Relaxed structures: amorphous Sn63Al27In10 oxide

A learned potential made each cell by melting and quenching, and DFT then relaxed it at 0 K.

A cell of the glass, with its volume free (Al10In4O67Sn23), relaxed in r2SCAN+rVV10:
104
Lattice="10.8734 0 0 0 10.8734 0 0 0 10.8734" pbc="T T T"
In 0.732 8.834 0.011
O 6.42 6.531 0.086
Sn 8.233 10.116 0.197
O 8.323 3.815 0.262
O 6.224 10.516 0.299
O 4.327 4.996 0.507
O 6.124 2.388 0.584
Sn 6.276 4.519 0.576
O 10.073 10.18 1.015
Al 2.879 0.463 1.307
O 8.096 8.227 1.255
Sn 2.718 4.024 1.465
O 2.099 9.737 1.484
Al 6.108 0.986 1.678
O 4.373 7.582 1.794
O 7.823 0.429 1.862
O 2.366 2.036 1.945
O 4.48 0.134 1.987
O 2.408 5.976 2.047
O 10.047 2.318 2.233
O 9.659 5.718 2.158
O 0.228 7.888 2.184
Sn 8.786 3.881 2.297
O 6.939 4.582 2.445
Sn 9.601 0.376 2.75
O 1.08 4.046 2.89
Sn 9.075 7.662 2.883
Sn 4.61 9.181 2.858
Sn 0.651 6.004 3.042
O 4.072 4.198 3.07
O 0.67 0.393 3.209
Al 0.922 2.275 3.285
O 5.987 1.602 3.428
Sn 1.25 9.295 3.367
Sn 3.729 6.146 3.619
O 6.352 9.496 3.694
O 9.688 9.362 3.855
O 3.155 9.879 4.036
O 1.985 7.332 4.118
In 4.232 2.434 4.18
O 7.678 7.076 4.274
O 4.875 7.588 4.323
O 8.578 0.845 4.461
O 8.701 4.016 4.452
O 10.253 6.69 4.53
O 2.256 2.09 4.655
O 10.681 2.382 4.738
Sn 6.689 0.26 4.846
Al 6.446 8.059 5.133
O 1.118 9.486 5.406
O 3.041 5.481 5.471
Sn 8.674 5.775 5.527
O 4.682 0.56 5.63
Sn 8.835 2.417 5.714
O 7.302 9.504 5.911
Al 0.961 1.98 5.959
O 4.651 3.346 6.104
In 10.055 9.121 6.053
Sn 2.984 10.277 6.069
O 6.97 1.714 6.274
In 1.983 7.111 6.329
O 7.163 4.834 6.411
O 6.076 7.33 6.774
O 3.482 8.503 6.83
O 1.704 0.695 6.906
O 1.227 3.446 6.92
O 10.014 5.204 6.934
O 8.712 7.653 6.94
O 10.194 1.663 7.039
Sn 3.061 4.187 7.033
Sn 5.103 1.78 7.299
O 0.451 7.866 7.409
Al 7.682 9.175 7.711
O 9.229 10.162 7.669
Al 4.864 8.106 7.916
O 3.814 0.142 8.015
O 5.943 9.565 8.038
Sn 6.547 5.608 8.087
O 2.363 5.7 8.07
O 8.58 3.203 8.222
Sn 10.521 3.61 8.234
O 3.473 2.661 8.327
Sn 9.969 6.769 8.37
Al 10.144 0.521 8.646
O 4.832 6.456 8.737
Sn 2.15 1.09 8.923
O 6.105 1.283 8.912
O 8.161 6.18 9.119
O 0.371 2.017 9.266
O 6.212 4.048 9.346
O 0.745 10.427 9.327
O 0.01 5.229 9.362
O 7.78 8.826 9.564
Sn 5.033 10.51 9.609
Al 1.709 5.543 9.731
O 4.241 8.679 9.678
O 8.759 0.815 9.836
Sn 7.54 2.472 9.777
O 9.981 7.647 10.208
O 3.346 0.644 10.494
O 2.183 7.071 10.464
Al 8.03 7.317 10.527
O 1.969 4.042 10.558
Sn 4.289 6.963 10.738

A cell of the glass, with its volume free (Al9In3O62Sn22), relaxed in r2SCAN+rVV10:
96
Lattice="10.5886 0 0 0 10.5886 0 0 0 10.5886" pbc="T T T"
O 10.287 3.377 0.299
O 0.419 0.585 0.386
O 7.963 1.817 0.499
O 5.153 7.024 0.641
O 6.353 4.36 0.749
O 7.53 10.085 1.141
Sn 9.303 6.829 1.213
O 2.347 9.405 1.241
Sn 3.835 0.218 1.521
O 5.261 1.649 1.481
Sn 8.497 3.458 1.495
O 3.712 4.881 1.486
Sn 0.772 2.21 1.575
O 5.142 9.283 1.573
O 9.633 8.764 1.707
Al 6.926 1.129 1.881
O 0.777 7.014 1.859
O 2.739 2.015 1.954
O 8.904 5.213 2.202
Sn 5.28 3.661 2.334
Sn 2.13 5.695 2.514
O 7.327 7.42 2.47
Sn 0.849 9.174 2.478
Sn 5.217 7.286 2.611
O 9.686 2.177 2.691
O 0.982 4.094 2.711
O 7.071 2.795 2.813
Sn 8.047 9.202 3.009
O 1.102 0.524 3.162
O 3.288 7.213 3.289
O 6.815 0.162 3.492
O 3.967 0.085 3.585
O 5.588 5.424 3.617
O 3.998 3.314 3.919
O 9.548 10.173 3.891
Sn 2.76 1.666 4.018
Al 10.182 1.248 4.209
O 5.727 8.34 4.27
O 1.234 8.657 4.356
Al 5.449 10.084 4.401
O 1.003 2.434 4.625
O 1.641 5.73 4.612
O 8.822 7.883 4.573
Sn 0.286 4.278 4.859
In 7.187 6.752 5.028
O 9.007 4.857 5.106
O 8.942 2.019 5.366
Sn 2.526 7.447 5.354
Sn 4.758 4.466 5.494
Sn 10.185 8.991 5.58
O 5.959 2.81 5.766
O 0.124 0.388 5.928
O 2.878 1.081 5.908
O 4.148 6.389 5.964
O 5.365 0.004 6.058
Sn 7.875 3.557 6.224
O 6.593 5.172 6.174
O 0.823 7.73 6.643
O 3.54 8.733 6.585
O 8.639 9.844 6.622
O 0.316 3.445 6.738
O 3.304 3.901 6.672
Al 9.03 0.976 6.853
Al 5.896 1.458 6.899
O 6.57 7.864 6.877
Al 3.724 10.479 7.025
Sn 1.272 1.647 7.052
O 7.521 1.741 7.449
Sn 4.772 7.388 7.711
Al 7.828 8.766 7.689
O 9.009 7.378 7.773
O 2.151 0.039 8.005
O 4.573 1.242 8.019
O 8.54 4.276 8.104
Al 2.8 4.495 8.246
O 10.037 1.442 8.288
O 1.192 5.326 8.415
Sn 0.482 7.255 8.644
O 1.989 2.726 8.662
O 3.683 6.009 8.732
In 10.459 3.692 8.838
O 6.125 5.949 8.772
Sn 8.065 6.036 8.902
O 4.945 8.852 9.047
O 7.5 9.733 9.108
Al 3.568 2.006 9.219
O 2.142 7.993 9.406
O 10.382 9.168 9.366
O 4.042 3.658 9.503
Sn 1.677 9.874 9.833
O 9.865 6.04 9.978
In 9.073 0.243 10.069
O 3.246 0.642 10.263
Sn 4.891 5.298 10.265
O 7.784 7.354 10.466
Sn 6.29 8.773 10.528

A cell of the glass, with its volume free (Al10In4O65Sn22), relaxed in r2SCAN+rVV10:
101
Lattice="10.677 0 0 0 10.677 0 0 0 10.677" pbc="T T T"
Sn 0.001 0.988 0.336
Sn 6.01 3.945 0.726
Sn 2.58 9.204 0.726
O 3.605 7.366 0.756
O 7.986 6.89 0.859
Sn 5.901 7.265 0.888
O 9.124 10.379 1.054
Sn 4.537 1.103 1.243
Sn 1.756 3.51 1.16
O 7.985 3.952 1.195
O 3.179 4.971 1.381
O 1.035 10.317 1.364
Sn 9.202 5.44 1.718
O 0.067 2.464 1.817
O 0.648 5.206 1.816
O 1.414 8.089 2.103
O 2.811 1.996 2.176
O 5.546 2.656 2.194
O 5.852 5.543 2.169
O 3.754 10.001 2.234
O 6.278 8.519 2.373
Sn 2.343 6.417 2.532
In 7.941 10.064 2.649
Al 0.258 9.346 2.796
O 6.017 0.306 2.902
O 9.351 8.418 3.025
Al 5.084 9.468 3.237
O 8.363 1.68 3.446
Al 10.105 1.873 3.375
O 3.999 7.035 3.586
O 0.015 0.256 3.708
O 9.24 5.078 3.669
Sn 4.872 5.192 3.908
Sn 6.445 1.996 3.958
O 3.201 4.151 3.984
Sn 2.708 2.228 4.161
O 0.72 2.83 4.284
O 1.465 6.08 4.322
O 6.455 3.98 4.359
O 0.59 8.863 4.598
O 4.529 1.734 4.791
O 7.889 9.858 4.803
Sn 0.174 4.677 4.945
O 7.352 6.813 4.977
Sn 8.882 8.087 4.992
O 5.066 9.351 4.968
O 2.277 0.558 5.253
Sn 7.886 4.945 5.355
Al 0.688 10.47 5.439
Al 4.847 7.71 5.642
O 9.295 3.595 5.778
O 4.926 5.908 5.781
O 10.042 6.571 5.79
Sn 1.292 7.454 5.779
O 6.719 1.559 5.955
O 3.172 8.077 6.078
In 4.164 0.212 6.247
O 10.116 0.836 6.263
Sn 8.059 0.154 6.593
O 0.98 4.212 6.716
O 9.006 9.003 6.901
O 1.056 9.277 7.016
O 7.01 4.499 7.097
O 5.771 7.761 7.187
Sn 0.001 2.47 7.27
O 1.638 6.671 7.541
O 1.94 1.92 7.646
Sn 6.388 2.67 7.817
Sn 5.555 5.792 7.846
O 4.655 3.933 8.001
O 3.992 9.774 7.99
O 8.138 1.575 8.052
Sn 2.864 8.189 8.115
O 6.677 10.125 8.115
O 4.787 1.395 8.173
Al 6.819 8.365 8.544
Sn 10.385 8.97 8.527
In 0.54 5.288 8.612
O 9.945 3.601 8.688
O 3.904 6.631 8.795
O 7.233 6.597 8.817
Sn 3.194 2.734 8.937
O 10.148 7.051 8.908
O 10.301 0.145 9.175
Al 5.094 10.429 9.28
O 8.43 8.737 9.485
O 6.974 3.481 9.609
O 2.264 4.633 9.734
O 1.653 8.623 9.674
Al 8.65 6.864 9.839
In 8.027 0.226 9.924
O 5.714 8.61 9.991
Al 8.716 3.588 10.079
O 1.57 2.197 10.339
O 3.614 -0.001 10.418
O 9.508 5.241 10.374
O 5.331 5.557 10.394
Al 3.535 5.814 10.37
O 6.07 0.606 10.592
O 9.031 1.965 10.552
O 4.285 2.827 10.667

A cell of the glass, with its volume free (Al9In3O62Sn22), relaxed in r2SCAN+rVV10:
96
Lattice="10.4988 0 0 0 10.4988 0 0 0 10.4988" pbc="T T T"
O 5.72 5.884 0.019
O 0.425 4.891 0.077
In 0.042 6.941 0.101
Al 8.384 2.175 0.366
O 8.543 6.082 0.441
O 3.17 5.816 0.458
Sn 5.882 9.434 0.703
O 3.176 0.112 0.774
O 4.416 8.084 0.757
O 1.714 8.172 0.77
O 4.75 2.804 0.864
Sn 2.033 4.318 1.067
O 7.375 3.48 1.231
O 9.701 8.435 1.284
Sn 9.963 10.375 1.288
O 9.381 1.789 1.828
O 6.953 8.169 1.773
O 6.54 0.501 1.913
Sn 2.965 7.343 2.074
Sn 8.302 4.981 2.185
Al 2.699 0.13 2.513
O 1.656 5.851 2.501
O 0.967 0.462 2.581
Sn 5.434 2.094 2.626
O 1.907 3.129 2.646
O 9.529 6.397 2.717
Al 9.345 8.156 3.078
O 8.927 9.93 3.057
O 6.721 5.447 3.288
O 4.292 6.631 3.313
O 2.72 9.026 3.328
O 3.859 1.153 3.356
O 9.673 3.991 3.423
Sn 6.081 7.443 3.386
Sn 0.095 2.142 3.478
Al 7.333 10.414 3.608
O 4.826 3.678 3.706
O 5.791 9.447 3.977
Sn 0.34 5.75 4.08
O 0.383 7.941 4.113
O 7.962 7.741 4.198
O 6.535 1.486 4.284
Sn 2.95 3.429 4.499
O 1.589 1.944 4.839
Al 5.681 4.993 4.778
Al 1.744 8.885 4.871
O 9.444 1.406 5.001
O 1.556 4.674 5.125
O 5.835 6.828 5.415
O 7.787 10.11 5.428
Sn 5.268 0.114 5.593
O 4.125 4.922 5.696
O 6.984 4.223 5.787
O 9.726 6.04 5.794
O 3.348 10.13 5.784
O 0.8 10.085 5.89
In 7.843 2.289 5.983
Al 9.507 10.332 6.043
O 2.113 7.616 6.137
Sn 7.444 8.193 6.064
O 3.469 2.517 6.396
Sn 2.072 1.035 6.628
O 9.386 8.586 6.666
In 4.175 7.513 6.835
O 5.733 9.057 6.866
O 6.238 1.254 7.009
Sn 8.312 5.128 7.052
Sn 0.326 7.186 7.134
O 9.28 3.437 7.154
Sn 3.607 4.271 7.491
O 7.447 6.897 7.561
O 8.9 0.533 7.686
O 0.759 1.89 7.874
O 1.793 4.901 7.916
O 4.496 5.921 8.23
O 9.83 5.848 8.389
O 2.894 0.387 8.492
Sn 7.057 0.369 8.691
Sn 0.278 3.88 8.676
O 4.592 3.132 8.815
O 7.319 4.782 8.824
O 0.743 8.082 8.857
O 3.584 8.11 8.85
Al 10.086 1.044 8.975
O 7.092 2.209 9.589
Sn 7.303 6.727 9.578
O 6.96 8.747 9.557
Sn 2.214 9.318 9.685
O 5.327 0.255 9.769
O 9.733 2.604 9.785
Sn 3.681 1.615 9.945
Al 4.2 6.737 9.874
Sn 6.036 3.86 10.045
O 0.599 0.052 10.066
O 2.168 2.917 10.136
O 8.574 0.403 10.276

A cell of the glass, with its volume free (Al10In4O65Sn22), relaxed in r2SCAN+rVV10:
101
Lattice="10.8156 0 0 0 10.8156 0 0 0 10.8156" pbc="T T T"
O 6.106 1.02 0.131
O 10.543 4.122 0.076
In 3.646 3.48 0.229
O 8.785 10.405 0.19
O 0.089 1.379 0.327
Sn 7.386 6.264 0.691
Sn 1.804 0.412 0.817
O 6.746 4.401 1.006
Sn 9.091 1.332 1.239
Sn 10.023 9.013 1.163
O 3.69 10.465 1.171
O 4.084 5.357 1.264
O 6.218 9.6 1.336
O 8.463 7.867 1.381
O 1.774 3.705 1.502
O 1.105 9.471 1.512
O 0.686 6.763 1.593
Sn 0.121 4.909 1.826
Sn 5.385 0.643 1.987
O 4.192 2.321 2.06
In 2.25 7.91 2.242
O 8.929 5.447 2.323
O 9.431 2.934 2.446
O 4.276 7.764 2.396
O 7.152 1.666 2.511
O 9.799 10.771 2.55
O 6.521 6.771 2.554
Sn 7.386 3.675 2.726
O 1.503 1.101 2.757
Al 5.851 8.659 2.833
Sn 2.5 2.851 3.165
Sn 4.649 5.858 3.225
Sn 8.478 7.114 3.405
O 10.058 8.305 3.523
O 5.205 10.231 3.671
Al 0.194 0.416 3.766
O 0.566 4.116 3.764
O 5.721 4.216 3.799
O 7.371 8.805 3.881
O 2.99 4.799 3.986
Al 9.917 3.198 4.116
O 2.099 7.857 4.339
O 8.413 4.004 4.533
O 10.594 1.788 4.847
O 3.106 2.035 4.826
O 4.933 7.02 4.865
O 0.72 10.108 4.98
Al 1.436 5.153 5.095
O 10.791 6.162 5.102
O 7.912 6.717 5.304
Sn 0.268 8.089 5.28
In 4.689 3.146 5.423
Al 5.079 10.454 5.432
Sn 7.88 8.998 5.809
O 8.372 0.087 5.927
O 5.657 1.225 5.891
Sn 3.437 7.792 5.893
O 3.485 9.914 5.866
Sn 8.003 4.983 6.305
O 2.426 6.115 6.282
Al 1.845 10.388 6.331
O 6.499 3.607 6.523
O 1.165 3.972 6.49
O 6.006 9.19 6.485
O 9.564 8.38 6.693
Sn 7.421 1.57 6.809
O 8.995 2.813 6.759
Sn 0.147 2.3 6.89
O 1.467 8.752 7.026
O 3.935 4.034 7.146
O 1.377 0.891 7.294
O 6.462 6.144 7.571
O 9.352 5.356 7.705
O 3.859 7.878 7.859
Sn 2.299 5.044 7.985
Sn 5.481 4.511 8.299
Sn 5.803 7.93 8.309
In 9.483 7.326 8.623
O 7.116 0.986 8.684
O 0.98 6.501 8.665
O 10.63 2.792 8.805
O 7.642 8.643 8.847
O 7.305 3.772 8.874
Sn 1.649 8.302 9.075
O 4.025 5.628 9.219
Sn 9.179 4.094 9.421
O 5.217 9.554 9.463
O 2.066 4.038 9.622
O 5.122 3.088 9.673
O 2.313 10.058 9.728
Al 6.729 2.335 9.904
O 10.606 8.533 9.979
O 8.728 5.987 10.104
Sn 6.994 10.16 10.184
Al 0.912 2.821 10.27
O 5.889 7.014 10.372
O 2.459 1.835 10.492
Al 3.825 9.531 10.504
O 8.345 2.523 10.663
Al 4.238 6.479 10.744
O 3.135 7.856 10.696
